Relaxed structures: F-43m ZnSe(110) on P-3m1 BaMg2Bi2(10-11)

4 cells of ZnSe(110) on 2 of BaMg2Bi2(10-11), with [1-11] along [2-1-1-3]; the film is strained by +4.5% and −4.4% in the plane and −0.6% along its normal. The learned potential PET-MAD placed the film on the substrate, for up to three pairs of terminations. DFT then relaxed up to 6 Å on each side of the interface, with the rest of the substrate held and the rest of the film rigid, and the same atoms of each slab alone.

The interface (12 Ba, 24 Bi, 24 Mg, 40 Se and 40 Zn atoms), relaxed in r2SCAN+rVV10:
140
Lattice="2.4302 9.2601 0 -9.721 0 0 0 0 53.76" pbc="T T F"
Mg -7.295 4.896 6.792
Mg -2.434 4.896 6.792
Bi -4.862 6.357 7.083
Bi -0.002 6.357 7.083
Ba -7.292 8.946 7.369
Ba -2.431 8.946 7.369
Bi -7.293 2.222 7.613
Bi -2.432 2.222 7.613
Mg -4.862 3.629 8.513
Mg -0.002 3.629 8.513
Mg -4.859 6.782 10.017
Mg 0.001 6.782 10.017
Bi -7.291 8.273 10.871
Bi -2.431 8.273 10.871
Ba -7.291 1.607 11.153
Ba -2.43 1.607 11.153
Bi -4.861 4.191 11.41
Bi 0 4.191 11.41
Mg -7.291 5.658 12.236
Mg -2.43 5.658 12.236
Mg -7.291 8.728 13.82
Mg -2.43 8.728 13.82
Bi -7.291 0.936 14.646
Bi -2.43 0.936 14.646
Ba -4.86 3.52 14.903
Ba 0 3.52 14.903
Bi -7.291 6.104 15.159
Bi -2.43 6.104 15.159
Mg -4.861 7.572 15.985
Mg 0 7.572 15.985
Mg -7.291 1.382 17.569
Mg -2.43 1.382 17.569
Bi -4.86 2.849 18.395
Bi 0 2.849 18.395
Ba -7.291 5.433 18.652
Ba -2.43 5.433 18.652
Bi -4.86 8.017 18.908
Bi 0 8.017 18.908
Mg -4.861 0.225 19.735
Mg 0 0.225 19.735
Mg -4.86 3.295 21.318
Mg 0 3.295 21.318
Bi -7.291 4.763 22.145
Bi -2.43 4.763 22.145
Ba -4.886 7.37 22.392
Ba 0.039 7.317 22.455
Bi -4.804 0.585 22.63
Bi -0.033 0.643 22.71
Mg -7.251 2.026 23.284
Mg -2.442 2.116 23.373
Mg -7.316 5.105 24.987
Mg -2.508 5.333 25.139
Bi -5.079 6.818 25.865
Bi -7.19 2.299 26.071
Bi -2.674 2.697 26.288
Bi 0.127 6.454 26.294
Ba -2.362 9.113 26.265
Mg 0.05 3.616 26.543
Ba -0.139 0.067 26.747
Mg -5.139 4.065 26.988
Zn -5.325 7.01 28.726
Zn 0.899 5.238 28.82
Zn -2.13 2.659 29.041
Se -2.969 7.208 28.989
Se -2.603 0.277 29.057
Se 0.28 2.791 29.082
Se -6.351 4.892 29.13
Zn -4.832 0.059 29.838
Se -6.479 8.414 30.715
Zn -8.48 1.534 30.94
Se -2.978 3.847 31
Se 0.164 6.129 30.998
Zn -2.254 6.16 31.047
Zn 0.808 8.453 30.997
Se -6.028 1.578 31.137
Zn -5.387 3.934 31.105
Zn -5.69 7.419 32.866
Se -2.582 0.344 32.96
Zn -5.022 0.367 33.037
Se 0.411 2.645 32.966
Zn -2.029 2.712 32.955
Zn 1.019 4.993 32.968
Se -6.278 5.056 33.041
Se -3.239 7.297 32.978
Se -5.953 1.516 34.947
Zn -8.394 1.554 34.947
Se -2.916 3.831 34.947
Zn -5.356 3.869 34.947
Se 0.122 6.146 34.947
Zn -2.318 6.184 34.947
Se -6.561 8.461 34.947
Zn 0.719 8.499 34.947
Zn -5.052 0.397 36.931
Se -2.612 0.359 36.931
Zn -2.015 2.712 36.931
Se 0.426 2.674 36.931
Se -6.257 4.989 36.931
Zn 1.023 5.027 36.931
Zn -5.66 7.342 36.931
Se -3.219 7.304 36.931
Se -5.953 1.516 38.915
Zn -8.394 1.554 38.915
Se -2.916 3.831 38.915
Zn -5.356 3.869 38.915
Se 0.122 6.146 38.915
Zn -2.318 6.184 38.915
Se -6.561 8.461 38.915
Zn 0.719 8.499 38.915
Zn -5.052 0.397 40.899
Se -2.612 0.359 40.899
Zn -2.015 2.712 40.899
Se 0.426 2.674 40.899
Se -6.257 4.989 40.899
Zn 1.023 5.027 40.899
Zn -5.66 7.342 40.899
Se -3.219 7.304 40.899
Zn -8.386 1.547 42.849
Zn -5.348 3.862 42.849
Zn -2.31 6.177 42.849
Zn 0.728 8.492 42.849
Se -5.941 1.504 42.894
Se -2.903 3.819 42.894
Se 0.135 6.134 42.894
Se -6.549 8.449 42.894
Se -2.612 0.368 44.831
Se 0.426 2.683 44.831
Se -6.258 4.998 44.831
Se -3.22 7.313 44.831
Zn -5.06 0.411 44.943
Zn -2.022 2.726 44.943
Zn 1.016 5.041 44.943
Zn -5.668 7.356 44.943
Zn -8.126 1.235 46.319
Zn -5.089 3.55 46.319
Zn -2.051 5.865 46.319
Zn 0.987 8.18 46.319
Se -5.878 1.436 46.983
Se -2.84 3.751 46.983
Se 0.197 6.066 46.983
Se -6.486 8.381 46.983

The strained slab of F-43m ZnSe(110) alone (40 Se and 40 Zn atoms), relaxed in r2SCAN+rVV10:
80
Lattice="2.4302 9.2601 0 -9.721 0 0 0 0 32" pbc="T T F"
Se -2.534 0.264 6.941
Se 0.505 2.577 6.942
Se -6.181 4.893 6.942
Se -3.143 7.207 6.944
Zn -4.784 0.06 7.606
Zn -1.745 2.376 7.607
Zn -8.43 4.691 7.607
Zn -5.392 7.007 7.606
Zn -8.397 1.555 8.983
Zn -5.359 3.87 8.981
Zn -2.322 6.184 8.983
Zn 0.717 8.499 8.98
Se -5.952 1.511 9.092
Se -2.915 3.827 9.093
Se 0.123 6.142 9.094
Se -6.559 8.456 9.094
Se -2.596 0.336 11.027
Se 0.44 2.653 11.03
Se -6.242 4.966 11.029
Se -3.204 7.282 11.028
Zn -5.038 0.38 11.075
Zn -2.001 2.694 11.075
Zn 1.038 5.011 11.074
Zn -5.646 7.323 11.075
Zn -8.392 1.548 13.023
Se -5.952 1.51 13.023
Se -2.914 3.825 13.023
Zn -5.354 3.863 13.023
Se 0.124 6.14 13.023
Zn -2.317 6.178 13.023
Se -6.559 8.455 13.023
Zn 0.721 8.493 13.023
Zn -5.051 0.391 15.007
Se -2.61 0.353 15.007
Zn -2.013 2.706 15.007
Se 0.428 2.668 15.007
Se -6.255 4.983 15.007
Zn 1.025 5.021 15.007
Zn -5.658 7.336 15.007
Se -3.218 7.298 15.007
Zn -8.392 1.548 16.991
Se -5.952 1.51 16.991
Se -2.914 3.825 16.991
Zn -5.354 3.863 16.991
Se 0.124 6.14 16.991
Zn -2.317 6.178 16.991
Se -6.559 8.455 16.991
Zn 0.721 8.493 16.991
Zn -5.051 0.391 18.975
Se -2.61 0.353 18.975
Zn -2.013 2.706 18.975
Se 0.428 2.668 18.975
Se -6.255 4.983 18.975
Zn 1.025 5.021 18.975
Zn -5.658 7.336 18.975
Se -3.218 7.298 18.975
Zn -8.384 1.541 20.925
Zn -5.346 3.856 20.925
Zn -2.308 6.171 20.925
Zn 0.729 8.486 20.925
Se -5.939 1.498 20.97
Se -2.901 3.813 20.97
Se 0.136 6.128 20.97
Se -6.547 8.443 20.97
Se -2.61 0.362 22.907
Se 0.428 2.677 22.907
Se -6.256 4.992 22.907
Se -3.218 7.307 22.907
Zn -5.058 0.405 23.019
Zn -2.02 2.72 23.019
Zn 1.018 5.035 23.019
Zn -5.666 7.35 23.019
Zn -8.125 1.229 24.395
Zn -5.087 3.544 24.395
Zn -2.049 5.859 24.395
Zn 0.989 8.174 24.395
Se -5.876 1.43 25.059
Se -2.838 3.745 25.059
Se 0.199 6.06 25.059
Se -6.484 8.375 25.059
